Relaxed structures: α-FeSi2 on ZnS(001)

The contact is strained to fit the semiconductor's face, in one or more orientations, and the learned potential PET-MAD chose the terminations. DFT then relaxed each cell, with the semiconductor's middle held.

A periodic cell with two interfaces (Fe24S37Si37Zn32), relaxed in r2SCAN:
130
Lattice="7.6198 0 0 0 7.6198 0 -3.7976 -0.0069 36.4741" pbc="T T T"
S 0 1.905 0.673
S 3.81 1.905 0.673
S 0 5.715 0.673
S 3.81 5.715 0.673
Zn 1.905 1.905 2.021
Zn 5.715 1.905 2.021
Zn 1.905 5.715 2.021
Zn 5.715 5.715 2.021
S 1.905 0 3.368
S 5.715 0 3.368
S 1.905 3.81 3.368
S 5.715 3.81 3.368
Zn 0 0 4.714
Zn 3.81 0 4.714
Zn 0 3.81 4.714
Zn 3.81 3.81 4.714
S 0.006 1.903 6.051
S 3.802 1.903 6.051
S 0.006 5.716 6.051
S 3.802 5.716 6.051
Zn 1.905 1.899 7.428
Zn 5.715 1.898 7.396
Zn 1.905 5.72 7.428
Zn 5.715 5.721 7.396
S 5.706 -0.001 8.735
S 5.705 3.809 8.717
S 1.895 -0.001 8.778
S 1.895 3.809 8.758
Zn -0.042 -0.002 10.138
Zn 3.814 -0.001 10.135
Zn -0.045 3.808 10.107
Zn 3.815 3.809 10.103
S 0.054 1.915 11.386
S 3.878 1.915 11.383
S 0.062 5.7 11.387
S 3.886 5.702 11.382
S 1.921 -0.002 13.524
Si -0.225 1.959 13.515
Si 4.058 1.959 13.518
Si -0.224 5.658 13.515
Si 4.058 5.658 13.518
Si 1.919 3.808 13.612
Fe 0.105 -0.002 14.835
Fe 3.733 -0.002 14.838
Fe 1.919 1.855 14.825
Fe 1.919 5.761 14.825
Fe 0.058 3.808 14.904
Fe 3.779 3.808 14.906
Fe 5.729 1.9 14.983
Fe 5.729 5.717 14.984
Si 5.729 -0.001 16.162
Si 0.033 1.894 16.225
Si 3.805 1.893 16.226
Si 1.918 3.808 16.215
Si 5.729 3.809 16.189
Si 0.034 5.723 16.225
Si 3.805 5.723 16.226
Si 1.919 -0.002 16.264
Si -1.889 -0.004 18.532
Si -1.889 3.806 18.544
Si 1.92 -0.004 18.59
Si 0.022 1.899 18.562
Si 3.819 1.899 18.562
Si 1.92 3.806 18.566
Si 0.022 5.713 18.562
Si 3.819 5.713 18.562
Fe -1.89 1.9 19.943
Fe -1.89 5.712 19.943
Fe 0.01 -0.004 19.954
Fe 3.83 -0.004 19.954
Fe 1.92 1.903 19.965
Fe 0.013 3.806 19.952
Fe 3.827 3.806 19.951
Fe 1.92 5.709 19.965
Si 0.01 1.902 21.325
Si 3.83 1.902 21.325
Si 0.01 5.71 21.325
Si 3.83 5.71 21.325
Si -1.89 -0.004 21.374
Si 1.92 -0.004 21.379
Si -1.89 3.806 21.373
Si 1.92 3.806 21.379
Si 0.013 1.902 23.638
Si 3.825 1.902 23.638
Si 0.013 5.713 23.638
Si 3.825 5.713 23.638
Si -1.89 -0.002 23.761
Si 1.92 -0.002 23.761
Si -1.89 3.808 23.759
Si 1.92 3.808 23.761
Fe 0.015 -0.002 25.014
Fe 3.825 -0.002 25.014
Fe -1.89 1.903 24.983
Fe 1.92 1.903 24.98
Fe 0.015 3.808 25.014
Fe 3.825 3.808 25.014
Fe -1.89 5.712 24.983
Fe 1.92 5.712 24.98
S 0.014 1.903 26.342
S 3.824 1.903 26.342
S 0.014 5.712 26.342
S 3.824 5.712 26.342
Zn -1.891 1.899 27.763
Zn 1.919 1.899 27.762
Zn -1.891 5.709 27.763
Zn 1.919 5.709 27.762
S -1.892 -0.006 29.072
S 1.918 -0.006 29.072
S -1.892 3.804 29.072
S 1.918 3.804 29.072
Zn 0.013 3.803 30.427
Zn 3.823 3.803 30.427
Zn 0.013 7.613 30.427
Zn 3.823 7.613 30.427
S 0.012 1.898 31.76
S 3.822 1.898 31.76
S 0.012 5.708 31.76
S 3.822 5.708 31.76
Zn -1.893 1.898 33.107
Zn 1.917 1.898 33.107
Zn -1.893 5.708 33.107
Zn 1.917 5.708 33.107
S -1.893 -0.007 34.454
S 1.917 -0.007 34.454
S -1.893 3.803 34.454
S 1.917 3.803 34.454
Zn 0.012 -0.007 35.801
Zn 3.822 -0.007 35.801
Zn 0.012 3.803 35.801
Zn 3.822 3.803 35.801

A periodic cell with two interfaces (Fe31S51Si55Zn45), relaxed in r2SCAN:
182
Lattice="3.8099 7.6198 0 -7.6198 3.8099 0 2.2128 2.7063 41.1354" pbc="T T T"
S 0 1.905 0.673
S -3.81 5.715 0.673
S 0 5.715 0.673
S -3.81 9.525 0.673
S 0 9.525 0.673
Zn -1.905 1.905 2.021
Zn -5.715 5.715 2.021
Zn -1.905 5.715 2.021
Zn 1.905 5.715 2.021
Zn -1.905 9.525 2.021
S -5.715 3.81 3.368
S -1.905 3.81 3.368
S 1.905 3.81 3.368
S -1.905 7.62 3.368
S 1.905 7.62 3.368
Zn -3.81 3.81 4.715
Zn 0 3.81 4.715
Zn -3.81 7.62 4.715
Zn 0 7.62 4.715
Zn 3.81 7.62 4.715
S -3.794 9.522 6.045
S 0.003 1.916 6.069
S -3.809 5.703 6.064
S -0.041 5.7 6.067
S 0.01 9.54 6.051
Zn 1.897 5.675 7.34
Zn -1.913 1.962 7.412
Zn -5.71 5.599 7.431
Zn -1.889 9.638 7.413
Zn -1.943 5.692 7.454
S 1.929 7.61 8.62
S 1.966 3.771 8.719
S -1.871 7.659 8.685
S -5.578 3.803 8.839
S -1.864 3.812 8.907
Zn 3.869 7.661 9.915
Zn 0.089 7.598 9.959
Zn -3.725 7.817 9.999
Zn 0.161 3.808 10.116
Zn -2.822 3.634 11.032
S -0.158 5.755 11.323
S -4.174 9.659 11.294
S -0.13 1.792 11.376
S -0.21 9.299 11.441
S -3.732 6.285 11.725
Si -2.421 3.865 13.401
Si 0.282 6.048 13.402
Si 3.323 8.786 13.393
Si 0.504 8.915 13.431
Si -4.41 9.613 13.401
S -5.396 4.111 13.508
Si -2.401 6.621 13.535
Si -4.966 6.986 13.5
Fe 1.873 7.356 14.512
Fe 1.18 1.923 14.806
Fe 1.524 4.712 14.784
Fe -0.779 7.667 14.828
Fe -1.602 2.351 14.91
Fe -1.213 5.071 14.882
Fe -3.881 5.388 14.886
Fe -3.49 8.088 14.9
Fe -0.41 10.449 14.901
Fe -3.092 10.815 14.864
Si -0.014 3.52 16.086
Si 2.97 5.844 16.142
Si 0.37 6.206 16.137
Si -1.932 9.233 16.12
Si -2.701 3.9 16.207
Si -2.328 6.561 16.199
Si -4.996 6.969 16.183
Si 3.377 8.46 16.153
Si 0.712 8.824 16.156
Si -5.397 4.302 16.261
Si -0.031 3.521 18.47
Si -2.702 3.906 18.526
Si 3.003 5.811 18.498
Si 0.346 6.196 18.497
Si -2.322 6.576 18.523
Si -4.996 6.956 18.522
Si 3.385 8.472 18.508
Si 0.729 8.847 18.505
Si -1.946 9.233 18.485
Si -1.567 11.911 18.556
Fe 1.104 2.009 19.918
Fe 1.48 4.672 19.888
Fe -1.174 5.05 19.89
Fe -3.841 5.431 19.924
Fe 1.862 7.33 19.904
Fe -0.796 7.711 19.898
Fe -3.469 8.093 19.906
Fe 2.251 10 19.892
Fe -0.419 10.373 19.9
Fe -3.095 10.756 19.894
Si -0.04 3.547 21.285
Si -2.696 3.901 21.283
Si 2.998 5.805 21.285
Si 0.337 6.192 21.312
Si -2.308 6.564 21.307
Si -4.987 6.971 21.32
Si 3.378 8.477 21.279
Si 0.72 8.846 21.289
Si -1.946 9.223 21.279
Si -1.559 11.898 21.264
Si -0.039 3.597 23.627
Si -2.676 3.911 23.623
Si 2.972 5.806 23.622
Si 3.37 8.472 23.605
Si 0.715 8.835 23.632
Si -1.952 9.192 23.611
Si -1.556 11.891 23.565
Si 0.34 6.188 23.697
Si -2.305 6.553 23.676
Si -4.986 6.979 23.687
Fe 1.077 1.985 24.78
Fe -3.084 10.754 24.841
Fe -3.842 5.357 24.938
Fe 2.27 10.015 24.928
Fe -0.419 10.353 24.896
Fe 1.879 7.362 25.014
Fe -3.439 8.126 24.954
Fe 1.449 4.725 25.062
Fe -0.785 7.701 25.101
Fe -1.205 5.041 25.247
Si -1.73 11.997 26.226
Si 0.089 3.34 26.316
Si -2.79 3.844 26.325
Si 3.083 5.876 26.325
Si 0.348 6.203 26.45
Si -2.603 6.588 26.386
Si 0.92 8.922 26.387
Si -1.894 9.27 26.383
Fe 3.679 8.498 26.749
S 0.579 10.384 28.211
S 0.259 2.572 28.345
S 3.579 6.782 28.275
S -3.351 6.705 28.425
S 0.214 6.554 28.549
Zn -1.997 9.413 28.784
Zn -5.398 6.435 29.655
Zn 2.269 10.335 29.796
Zn -1.651 6.42 29.904
Zn 2.041 6.524 29.918
S -1.622 8.5 30.937
S -1.604 12.138 30.887
S 2.195 4.541 31.04
S 2.196 8.46 31.136
S -1.608 4.549 31.168
Zn 4.23 8.431 32.34
Zn -3.495 8.44 32.36
Zn 0.25 8.501 32.395
Zn 0.164 12.235 32.353
Zn 0.333 4.587 32.463
S -3.501 6.529 33.702
S 0.292 6.551 33.708
S -3.507 10.334 33.708
S 4.13 10.298 33.757
S 0.27 10.362 33.755
Zn -5.387 6.519 35.083
Zn -1.608 6.513 35.072
Zn 2.208 6.524 35.066
Zn -1.629 10.324 35.09
Zn 2.202 10.324 35.075
S -1.597 4.611 36.421
S 2.213 4.611 36.421
S -1.597 8.421 36.421
S 2.213 8.421 36.421
S -1.597 12.231 36.421
Zn 0.308 4.611 37.768
Zn -3.502 8.421 37.768
Zn 0.308 8.421 37.768
Zn 4.118 8.421 37.768
Zn 0.308 12.231 37.768
S -3.502 6.516 39.115
S 0.308 6.516 39.115
S -3.502 10.326 39.115
S 0.308 10.326 39.115
S 4.118 10.326 39.115
Zn -5.407 6.516 40.462
Zn -1.597 6.516 40.462
Zn 2.213 6.516 40.462
Zn -1.597 10.326 40.462
Zn 2.213 10.326 40.462
